Relaxed structures: In0.75Ga0.25As/In0.3125Al0.6875As0.5P0.5 on InP(001)

Each layer is strained to the substrate's lattice, and an alloy is one quasirandom cell.

A superlattice of the two layers (Al15As36Ga5In28P12), relaxed in r2SCAN:
96
Lattice="8.3226 0 0 0 8.3226 0 0 0 34.6665" pbc="T T T"
In 0.033 4.218 0.782
Ga 4.137 4.193 0.808
In 0.047 8.244 0.778
In 4.129 8.282 0.766
As 6.143 4.198 2.213
As 2.189 4.187 2.287
As 6.236 8.288 2.28
As 2.101 8.294 2.374
In 6.188 2.097 3.781
In 2.138 2.102 3.852
In 2.153 6.217 3.935
In 6.183 6.224 3.858
As 8.305 2.092 5.289
As 8.299 6.233 5.36
As 4.185 2.081 5.483
As 4.203 6.24 5.569
Ga 4.186 0.029 6.886
In 8.292 0.029 6.875
Ga 4.188 4.131 6.883
In 8.292 4.135 6.878
As 2.184 0.004 8.286
As 2.178 4.155 8.269
As 6.131 0.098 8.385
As 6.141 4.065 8.368
In 2.131 2.09 9.843
Ga 6.176 2.094 9.833
In 2.146 6.23 9.84
In 6.186 6.232 9.839
As 8.213 2.077 11.208
As 0.001 6.251 11.317
As 4.258 2.159 11.373
As 4.171 6.159 11.48
In 8.285 0.036 12.845
Ga 4.19 4.13 12.843
In 8.296 4.13 12.826
In 4.194 0.029 12.903
As 2.185 4.122 14.249
As 6.138 4.137 14.321
As 2.063 0.03 14.387
As 6.256 0.026 14.483
In 2.116 6.198 15.845
In 2.122 2.12 15.924
In 6.205 6.19 15.927
In 6.197 2.138 16.01
As 0.025 6.115 17.399
As 0.035 2.213 17.478
As 4.132 6.238 17.51
As 4.118 2.093 17.611
In 0.029 8.298 18.841
Al 0.072 4.196 18.894
Al 4.09 4.206 18.9
Al 4.132 8.287 18.882
As 6.246 4.185 20.139
P 6.139 8.308 20.138
P 2.078 4.287 20.236
P 2.184 8.214 20.247
In 6.202 2.031 21.625
In 2.115 2.081 21.587
Al 2.074 6.266 21.63
In 6.242 6.302 21.679
P 0.116 6.369 23.004
As 0.012 1.969 23.104
As 4.046 6.253 23.137
As 4.145 2.075 23.223
In 0.022 4.236 24.422
Al 4.144 4.182 24.482
Al 0.072 8.256 24.463
Al 4.098 8.305 24.531
P 2.065 8.306 25.828
As 6.263 8.297 25.801
As 2.172 4.171 25.908
As 6.155 4.183 25.875
Al 2.058 2.018 27.126
Al 6.265 2.068 27.165
Al 2.103 6.3 27.161
Al 6.219 6.254 27.2
P 0.026 2.148 28.386
P 0.015 6.174 28.353
As 4.133 2.04 28.494
P 4.146 6.282 28.458
Al 0.072 4.182 29.664
Al 4.09 4.231 29.717
In 0.017 8.303 29.786
Al 4.144 8.251 29.829
As 6.258 4.178 30.915
P 2.064 4.276 31.022
P 6.141 8.301 31.103
P 2.181 8.208 31.184
In 2.112 2.125 32.451
In 6.205 2.097 32.491
Al 2.057 6.198 32.486
In 6.269 6.219 32.545
P 0.124 6.229 33.88
As 0.012 2.072 33.973
As 4.048 6.118 33.954
As 4.144 2.193 34.073
